Relaxed structures from a DFT study of Si2H6 adsorbed on bare Cu(111)

They can include metastable forms and reference structures, such as a clean host or a free molecule. Learned potentials proposed many of the starting structures, and made any amorphous part.

A slab (Cu64H6Si2), relaxed in r2SCAN+rVV10 with the first 32 atoms held:
72
Lattice="10.07 0 0 -5.035 8.7209 0 0 0 27" pbc="T T F"
Cu 0 1.454 5
Cu 2.518 1.454 5
Cu 5.035 1.454 5
Cu 7.553 1.454 5
Cu -1.259 3.634 5
Cu 1.259 3.634 5
Cu 3.776 3.634 5
Cu 6.294 3.634 5
Cu -2.518 5.814 5
Cu 0 5.814 5
Cu 2.518 5.814 5
Cu 5.035 5.814 5
Cu -3.776 7.994 5
Cu -1.259 7.994 5
Cu 1.259 7.994 5
Cu 3.776 7.994 5
Cu 1.259 0.727 7.056
Cu 3.776 0.727 7.056
Cu 6.294 0.727 7.056
Cu 8.811 0.727 7.056
Cu 0 2.907 7.056
Cu 2.518 2.907 7.056
Cu 5.035 2.907 7.056
Cu 7.553 2.907 7.056
Cu -1.259 5.087 7.056
Cu 1.259 5.087 7.056
Cu 3.776 5.087 7.056
Cu 6.294 5.087 7.056
Cu -2.518 7.267 7.056
Cu 0 7.267 7.056
Cu 2.518 7.267 7.056
Cu 5.035 7.267 7.056
Cu 2.495 0.012 9.098
Cu 5.002 0.022 9.096
Cu 7.514 0.015 9.097
Cu 10.035 0.036 9.117
Cu 1.213 2.196 9.106
Cu 3.743 2.198 9.096
Cu 6.265 2.203 9.082
Cu 8.79 2.196 9.112
Cu -0.035 4.4 9.091
Cu 2.471 4.378 9.108
Cu 5 4.376 9.093
Cu 7.53 4.387 9.136
Cu -1.302 6.549 9.107
Cu 6.272 6.546 9.111
Cu 1.218 6.56 9.105
Cu 3.745 6.56 9.078
Cu 2.496 1.483 11.104
Cu 4.995 1.492 11.124
Cu 7.488 1.477 11.106
Cu 6.232 3.643 11.116
Cu -1.281 3.66 11.139
Cu 1.207 3.693 11.148
Cu 3.727 3.66 11.127
Cu 4.96 5.831 11.114
Cu 2.478 5.851 11.123
Cu -3.816 8.014 11.1
Cu 1.226 8.039 11.142
Cu 3.718 8.001 11.112
Cu -0.041 1.43 11.233
Cu -2.602 5.82 11.234
Cu -0.031 5.881 11.171
Cu -1.269 8.036 11.151
H -0.076 1.351 13.001
H -2.648 5.741 12.992
Si 0.135 2.913 13.096
Si -1.462 6.779 13.114
H -1.113 3.371 13.778
H -0.446 5.994 13.877
H 1.228 3.033 14.1
H -2.014 7.774 14.075

A slab (Cu64H6Si2), relaxed in rev-vdW-DF2 with the first 32 atoms held:
72
Lattice="10.204 0 0 -5.102 8.8369 0 0 0 27.3591" pbc="T T F"
Cu 0 1.473 5.066
Cu 2.551 1.473 5.066
Cu 5.102 1.473 5.066
Cu 7.653 1.473 5.066
Cu -1.276 3.682 5.066
Cu 1.276 3.682 5.066
Cu 3.826 3.682 5.066
Cu 6.378 3.682 5.066
Cu -2.551 5.891 5.066
Cu 0 5.891 5.066
Cu 2.551 5.891 5.066
Cu 5.102 5.891 5.066
Cu -3.826 8.1 5.066
Cu -1.276 8.1 5.066
Cu 1.276 8.1 5.066
Cu 3.826 8.1 5.066
Cu 1.276 0.737 7.15
Cu 3.826 0.737 7.15
Cu 6.378 0.737 7.15
Cu 8.928 0.737 7.15
Cu 0 2.946 7.15
Cu 2.551 2.946 7.15
Cu 5.102 2.946 7.15
Cu 7.653 2.946 7.15
Cu -1.276 5.155 7.15
Cu 1.276 5.155 7.15
Cu 3.826 5.155 7.15
Cu 6.378 5.155 7.15
Cu -2.551 7.364 7.15
Cu 0 7.364 7.15
Cu 2.552 7.364 7.15
Cu 5.102 7.364 7.15
Cu 2.517 0.036 9.227
Cu 5.071 0.031 9.224
Cu 7.624 0.022 9.207
Cu 10.172 0.032 9.224
Cu 6.332 2.233 9.212
Cu 8.912 2.23 9.209
Cu -0.024 4.431 9.208
Cu 2.52 4.426 9.209
Cu 5.068 4.438 9.204
Cu 7.622 4.445 9.193
Cu 1.244 6.64 9.206
Cu 3.794 6.641 9.208
Cu 6.344 6.65 9.207
Cu -1.308 6.655 9.212
Cu 1.254 2.21 9.266
Cu 3.783 2.214 9.259
Cu 7.605 1.499 11.229
Cu -1.339 3.748 11.24
Cu 6.344 3.748 11.246
Cu 1.247 8.094 11.245
Cu -0.105 1.486 11.339
Cu 5.108 1.515 11.334
Cu 1.233 3.732 11.275
Cu 3.792 3.747 11.255
Cu -2.598 5.934 11.272
Cu -0.046 5.922 11.269
Cu 2.504 5.91 11.278
Cu 5.055 5.922 11.28
Cu -3.887 8.1 11.253
Cu -1.327 8.116 11.272
Cu 3.764 8.094 11.255
Cu 2.501 1.504 11.459
H 5.462 1.449 13.025
H -0.452 1.569 13.03
Si 3.903 1.204 13.346
Si 1.108 1.8 13.349
H 1.121 3.119 14.057
H -1.204 8.722 14.052
H 1.289 0.741 14.397
H 3.72 2.262 14.396

A slab (Cu64H6Si2), relaxed in vdW-DF2 with the first 32 atoms held:
72
Lattice="10.6168 0 0 -5.3084 9.1944 0 0 0 28.4661" pbc="T T F"
Cu 0 1.533 5.271
Cu 2.655 1.533 5.271
Cu 5.308 1.533 5.271
Cu 7.963 1.533 5.271
Cu -1.327 3.831 5.271
Cu 1.327 3.831 5.271
Cu 3.981 3.831 5.271
Cu 6.636 3.831 5.271
Cu -2.655 6.13 5.271
Cu 0 6.13 5.271
Cu 2.655 6.13 5.271
Cu 5.308 6.13 5.271
Cu -3.981 8.428 5.271
Cu -1.327 8.428 5.271
Cu 1.327 8.428 5.271
Cu 3.981 8.428 5.271
Cu 1.327 0.766 7.439
Cu 3.981 0.766 7.439
Cu 6.636 0.766 7.439
Cu 9.289 0.766 7.439
Cu 0 3.065 7.439
Cu 2.655 3.065 7.439
Cu 5.308 3.065 7.439
Cu 7.963 3.065 7.439
Cu -1.327 5.363 7.439
Cu 1.327 5.363 7.439
Cu 3.981 5.363 7.439
Cu 6.636 5.363 7.439
Cu -2.655 7.662 7.439
Cu 0 7.662 7.439
Cu 2.655 7.662 7.439
Cu 5.308 7.662 7.439
Cu 2.636 0.012 9.586
Cu 5.286 0.012 9.582
Cu 7.945 0.036 9.603
Cu 10.585 0.033 9.6
Cu 1.312 2.294 9.634
Cu 3.959 2.312 9.582
Cu 6.604 2.289 9.642
Cu 9.267 2.316 9.557
Cu -0.041 4.598 9.601
Cu 2.626 4.611 9.571
Cu 5.291 4.612 9.575
Cu 7.958 4.595 9.595
Cu -1.35 6.942 9.619
Cu 1.302 6.903 9.574
Cu 3.957 6.909 9.579
Cu 6.612 6.904 9.578
Cu 1.327 3.867 11.718
Cu 3.955 3.873 11.707
Cu 6.583 3.866 11.72
Cu -2.679 6.142 11.721
Cu -0.027 6.149 11.725
Cu 2.624 6.146 11.744
Cu 5.285 6.146 11.746
Cu -4.027 8.431 11.702
Cu 1.321 8.428 11.706
Cu 3.956 8.409 11.728
Cu 2.645 1.538 11.803
Cu 5.263 1.535 11.799
Cu -0.055 1.563 11.794
Cu 7.958 1.556 11.801
Cu -1.355 3.828 11.806
Cu -1.354 8.466 11.817
Si 3.963 0.784 13.97
Si 9.272 2.292 13.968
H 2.77 1.485 14.524
H 5.155 1.473 14.54
H -0.157 1.6 14.544
H 8.074 1.613 14.537
H -1.339 3.67 14.532
H -1.358 8.609 14.556

A slab (Cu64H6Si2), relaxed in RPBE with the first 32 atoms held:
72
Lattice="10.3882 0 0 -5.1941 8.9965 0 0 0 27.8532" pbc="T T F"
Cu 0 1.5 5.158
Cu 2.598 1.5 5.158
Cu 5.194 1.5 5.158
Cu 7.792 1.5 5.158
Cu -1.299 3.749 5.158
Cu 1.299 3.749 5.158
Cu 3.895 3.749 5.158
Cu 6.493 3.749 5.158
Cu -2.598 5.998 5.158
Cu 0 5.998 5.158
Cu 2.598 5.998 5.158
Cu 5.194 5.998 5.158
Cu -3.895 8.247 5.158
Cu -1.299 8.247 5.158
Cu 1.299 8.247 5.158
Cu 3.895 8.247 5.158
Cu 1.299 0.75 7.279
Cu 3.895 0.75 7.279
Cu 6.493 0.75 7.279
Cu 9.089 0.75 7.279
Cu 0 2.999 7.279
Cu 2.598 2.999 7.279
Cu 5.194 2.999 7.279
Cu 7.792 2.999 7.279
Cu -1.299 5.248 7.279
Cu 1.299 5.248 7.279
Cu 3.895 5.248 7.279
Cu 6.493 5.248 7.279
Cu -2.598 7.497 7.279
Cu 0 7.497 7.279
Cu 2.598 7.497 7.279
Cu 5.194 7.497 7.279
Cu 2.563 0.039 9.395
Cu 5.163 0.034 9.391
Cu 7.763 0.023 9.369
Cu 10.356 0.036 9.391
Cu 1.279 2.248 9.438
Cu -1.311 2.269 9.378
Cu 3.851 2.252 9.433
Cu 6.442 2.272 9.381
Cu -0.024 4.512 9.37
Cu 2.566 4.504 9.373
Cu 5.16 4.518 9.365
Cu 7.76 4.525 9.355
Cu -1.331 6.778 9.374
Cu 1.267 6.761 9.367
Cu 3.863 6.761 9.369
Cu 6.459 6.771 9.369
Cu 7.743 1.526 11.422
Cu -1.362 3.818 11.432
Cu 3.863 3.818 11.449
Cu 6.46 3.817 11.437
Cu -3.955 8.247 11.447
Cu 1.272 8.241 11.438
Cu 3.833 8.242 11.446
Cu 1.255 3.801 11.472
Cu -2.644 6.042 11.462
Cu -0.046 6.031 11.458
Cu 2.551 6.019 11.467
Cu 5.148 6.031 11.469
Cu -1.349 8.266 11.467
Cu -0.097 1.516 11.562
Cu 5.193 1.543 11.557
Cu 2.547 1.534 11.696
H 5.533 1.485 13.276
H -0.431 1.59 13.28
Si 3.973 1.268 13.601
Si 1.129 1.805 13.602
H 1.133 3.117 14.327
H -1.224 8.959 14.336
H 3.81 2.339 14.643
H 1.295 0.741 14.651

A slab (Cu64H6Si2), relaxed in rev-vdW-DF2 with the first 32 atoms held:
72
Lattice="10.204 0 0 -5.102 8.8369 0 0 0 27.3591" pbc="T T F"
Cu 0 1.473 5.066
Cu 2.551 1.473 5.066
Cu 5.102 1.473 5.066
Cu 7.653 1.473 5.066
Cu -1.276 3.682 5.066
Cu 1.276 3.682 5.066
Cu 3.826 3.682 5.066
Cu 6.378 3.682 5.066
Cu -2.551 5.891 5.066
Cu 0 5.891 5.066
Cu 2.551 5.891 5.066
Cu 5.102 5.891 5.066
Cu -3.826 8.1 5.066
Cu -1.276 8.1 5.066
Cu 1.276 8.1 5.066
Cu 3.826 8.1 5.066
Cu 1.276 0.737 7.15
Cu 3.826 0.737 7.15
Cu 6.378 0.737 7.15
Cu 8.928 0.737 7.15
Cu 0 2.946 7.15
Cu 2.551 2.946 7.15
Cu 5.102 2.946 7.15
Cu 7.653 2.946 7.15
Cu -1.276 5.155 7.15
Cu 1.276 5.155 7.15
Cu 3.826 5.155 7.15
Cu 6.378 5.155 7.15
Cu -2.551 7.364 7.15
Cu 0 7.364 7.15
Cu 2.552 7.364 7.15
Cu 5.102 7.364 7.15
Cu 2.532 0.009 9.216
Cu 5.07 0.02 9.216
Cu 7.616 0.014 9.214
Cu 10.17 0.038 9.235
Cu 1.23 2.226 9.226
Cu 3.796 2.228 9.212
Cu 6.351 2.232 9.199
Cu 8.908 2.224 9.227
Cu 2.503 4.433 9.229
Cu 5.068 4.434 9.211
Cu -0.033 4.458 9.207
Cu -1.319 6.635 9.224
Cu 1.237 6.648 9.223
Cu 3.797 6.646 9.196
Cu 6.358 6.631 9.229
Cu 7.634 4.445 9.254
Cu 2.533 1.498 11.244
Cu -3.866 8.12 11.243
Cu 5.065 1.51 11.271
Cu 7.592 1.495 11.251
Cu -1.293 3.706 11.282
Cu 1.22 3.741 11.299
Cu 3.779 3.706 11.275
Cu 6.321 3.69 11.263
Cu 2.513 5.926 11.27
Cu 5.031 5.906 11.262
Cu -0.031 5.961 11.309
Cu -1.283 8.138 11.303
Cu 1.249 8.145 11.288
Cu 3.772 8.106 11.26
Cu -0.038 1.446 11.38
Cu -2.635 5.896 11.38
H -0.062 1.396 13.205
H -2.657 5.834 13.193
Si 0.1 2.962 13.268
Si -1.451 6.846 13.284
H -1.136 3.404 13.994
H -0.435 6.061 14.062
H 1.241 3.151 14.22
H -1.968 7.896 14.22

A slab (Cu64H6Si2), relaxed in vdW-DF2 with the first 32 atoms held:
72
Lattice="10.6168 0 0 -5.3084 9.1944 0 0 0 28.4661" pbc="T T F"
Cu 0 1.533 5.271
Cu 2.655 1.533 5.271
Cu 5.308 1.533 5.271
Cu 7.963 1.533 5.271
Cu -1.327 3.831 5.271
Cu 1.327 3.831 5.271
Cu 3.981 3.831 5.271
Cu 6.636 3.831 5.271
Cu -2.655 6.13 5.271
Cu 0 6.13 5.271
Cu 2.655 6.13 5.271
Cu 5.308 6.13 5.271
Cu -3.981 8.428 5.271
Cu -1.327 8.428 5.271
Cu 1.327 8.428 5.271
Cu 3.981 8.428 5.271
Cu 1.327 0.766 7.439
Cu 3.981 0.766 7.439
Cu 6.636 0.766 7.439
Cu 9.289 0.766 7.439
Cu 0 3.065 7.439
Cu 2.655 3.065 7.439
Cu 5.308 3.065 7.439
Cu 7.963 3.065 7.439
Cu -1.327 5.363 7.439
Cu 1.327 5.363 7.439
Cu 3.981 5.363 7.439
Cu 6.636 5.363 7.439
Cu -2.655 7.662 7.439
Cu 0 7.662 7.439
Cu 2.655 7.662 7.439
Cu 5.308 7.662 7.439
Cu -0.001 0.03 9.65
Cu 2.63 0.006 9.582
Cu 5.256 0.001 9.622
Cu 7.94 0.013 9.577
Cu 1.299 2.312 9.578
Cu 3.967 2.319 9.579
Cu 6.614 2.314 9.572
Cu 9.264 2.309 9.58
Cu -0.024 4.603 9.583
Cu 2.602 4.597 9.623
Cu 5.287 4.61 9.577
Cu -1.355 6.909 9.578
Cu 1.313 6.917 9.579
Cu 3.96 6.912 9.572
Cu 6.611 6.907 9.581
Cu -2.655 4.628 9.65
Cu 7.912 1.535 11.711
Cu 2.652 1.558 11.683
Cu 5.284 1.551 11.736
Cu 3.956 3.845 11.741
Cu 6.603 3.842 11.727
Cu 2.629 6.148 11.737
Cu 5.258 6.132 11.711
Cu -0.003 6.155 11.684
Cu 1.302 8.442 11.741
Cu 3.949 8.44 11.727
Cu -0.029 1.574 11.803
Cu -1.338 3.835 11.806
Cu 1.282 3.835 11.815
Cu -2.683 6.17 11.804
Cu -3.992 8.433 11.805
Cu -1.372 8.432 11.815
Si -0.015 3.052 13.972
Si -2.674 7.666 13.971
H -0.009 1.677 14.544
H -1.213 3.737 14.534
H 1.169 3.75 14.547
H -2.685 6.292 14.547
H -3.866 8.365 14.528
H -1.486 8.355 14.548

A slab (Cu64H6Si2), relaxed in RPBE with the first 32 atoms held:
72
Lattice="10.3882 0 0 -5.1941 8.9965 0 0 0 27.8532" pbc="T T F"
Cu 0 1.5 5.158
Cu 2.598 1.5 5.158
Cu 5.194 1.5 5.158
Cu 7.792 1.5 5.158
Cu -1.299 3.749 5.158
Cu 1.299 3.749 5.158
Cu 3.895 3.749 5.158
Cu 6.493 3.749 5.158
Cu -2.598 5.998 5.158
Cu 0 5.998 5.158
Cu 2.598 5.998 5.158
Cu 5.194 5.998 5.158
Cu -3.895 8.247 5.158
Cu -1.299 8.247 5.158
Cu 1.299 8.247 5.158
Cu 3.895 8.247 5.158
Cu 1.299 0.75 7.279
Cu 3.895 0.75 7.279
Cu 6.493 0.75 7.279
Cu 9.089 0.75 7.279
Cu 0 2.999 7.279
Cu 2.598 2.999 7.279
Cu 5.194 2.999 7.279
Cu 7.792 2.999 7.279
Cu -1.299 5.248 7.279
Cu 1.299 5.248 7.279
Cu 3.895 5.248 7.279
Cu 6.493 5.248 7.279
Cu -2.598 7.497 7.279
Cu 0 7.497 7.279
Cu 2.598 7.497 7.279
Cu 5.194 7.497 7.279
Cu 2.58 0.007 9.38
Cu 5.158 0.018 9.383
Cu 7.753 0.014 9.374
Cu 10.354 0.042 9.401
Cu 1.252 2.267 9.392
Cu 3.865 2.268 9.373
Cu 6.466 2.273 9.361
Cu 9.069 2.266 9.393
Cu -2.61 4.527 9.429
Cu -0.034 4.54 9.377
Cu 2.543 4.51 9.398
Cu 5.16 4.513 9.371
Cu 6.475 6.75 9.395
Cu -1.342 6.755 9.387
Cu 1.257 6.767 9.388
Cu 3.866 6.766 9.357
Cu 2.582 1.525 11.433
Cu 7.729 1.521 11.442
Cu -3.938 8.266 11.435
Cu 3.84 8.251 11.45
Cu 5.158 1.537 11.46
Cu -1.308 3.767 11.498
Cu 1.235 3.802 11.515
Cu 3.848 3.773 11.465
Cu 6.436 3.758 11.455
Cu 2.558 6.031 11.459
Cu 5.122 6.011 11.452
Cu -0.036 6.072 11.512
Cu -1.306 8.28 11.512
Cu 1.273 8.293 11.479
Cu -0.039 1.475 11.587
Cu -2.676 6.006 11.594
H -0.046 1.423 13.467
Si 0.096 2.985 13.511
H -2.692 5.968 13.455
Si -1.512 7.005 13.526
H -1.121 3.413 14.281
H -0.472 6.26 14.313
H 1.258 3.195 14.438
H -2.05 8.049 14.463
